Relaxed point defects in LiHfZrInS6 (C2/c)

Each is one defect in a periodic cell, named by the atoms that it adds and removes. Nearby atoms may have rearranged, and its site needn't be the most stable one. Unless it was free, the lattice is the bulk crystal's, which may come from another functional.

One interstitial Cu atom (CuHf8In8Li8S48Zr8), relaxed in r2SCAN+rVV10 with the lattice free:
81
Lattice="10.5079 0 -0.0665 0 -10.6209 0 0.0673 15.9313 -15.8307" pbc="T T T"
S 5.392 13.177 -15.859
S 2.628 5.402 -15.787
S 0.146 7.857 -15.824
Hf 5.324 10.632 -15.841
S 7.882 10.714 -15.831
Hf 7.935 13.272 -15.849
Li 6.655 6.668 -14.543
Li 1.404 11.987 -14.511
S 0.09 5.306 -13.304
S 2.693 7.948 -13.321
S 5.348 10.623 -13.331
S 7.939 13.254 -13.347
In 5.315 2.66 -13.186
S 2.75 2.812 -13.202
S 5.222 5.327 -13.178
In 0.074 7.963 -13.159
S 8.01 8.117 -13.245
S 10.482 10.637 -13.221
Zr 7.866 10.716 -13.188
Zr 2.598 5.421 -13.148
Zr 5.368 5.405 -10.655
In 7.919 7.97 -10.657
S 8.012 10.638 -10.664
Zr 0.128 0.11 -10.629
In 2.652 2.652 -10.617
S 5.224 2.807 -10.597
S 2.752 5.326 -10.622
S 10.484 8.122 -10.641
S 2.636 -0.005 -10.472
S 10.541 2.638 -10.521
S 7.885 5.312 -10.512
S 5.295 7.944 -10.495
Li 6.579 1.358 -9.299
Li 1.322 6.677 -9.266
S 0.098 0.092 -7.989
S 2.58 2.547 -7.952
Hf 10.54 2.656 -7.995
Hf 7.91 5.322 -8.001
S 5.352 5.403 -8.012
S 7.841 7.867 -7.984
Hf 5.299 7.962 -7.994
S 2.753 -2.566 -7.891
S 5.228 -0.101 -7.879
Hf 2.66 -0.004 -7.942
S 7.982 2.77 -7.93
S 10.471 5.222 -7.916
Li 9.268 -1.352 -6.641
Li 3.999 3.941 -6.618
S 10.521 2.676 -5.452
S 5.304 -2.663 -5.399
S 2.695 -0.022 -5.395
S 7.922 5.33 -5.401
S 2.572 -5.339 -5.25
S 0.082 -2.819 -5.271
S 7.813 -0.035 -5.282
S 5.345 2.501 -5.3
In 7.917 2.634 -5.294
Zr 10.486 5.196 -5.291
In 2.652 -2.664 -5.249
Zr 5.193 -0.083 -5.25
Cu 6.583 -4.015 -4.006
In 10.514 -2.664 -2.763
Zr 7.973 -0.083 -2.762
Zr 2.681 -5.425 -2.721
S 0.086 -5.339 -2.695
S 2.577 -2.819 -2.674
S 5.353 -0.035 -2.73
S 7.822 2.501 -2.712
In 5.25 2.634 -2.718
S 2.646 -7.945 -2.56
S 5.245 -5.29 -2.611
S 7.862 -2.663 -2.613
S 10.472 -0.022 -2.617
Li 9.167 -6.68 -1.394
Li 3.898 -1.352 -1.371
S 5.185 -7.85 -0.082
S 2.696 -5.399 -0.096
S 10.414 -2.566 -0.121
S 7.938 -0.101 -0.133
Hf 10.507 -0.004 -0.07
Hf 2.627 -7.965 -0.017
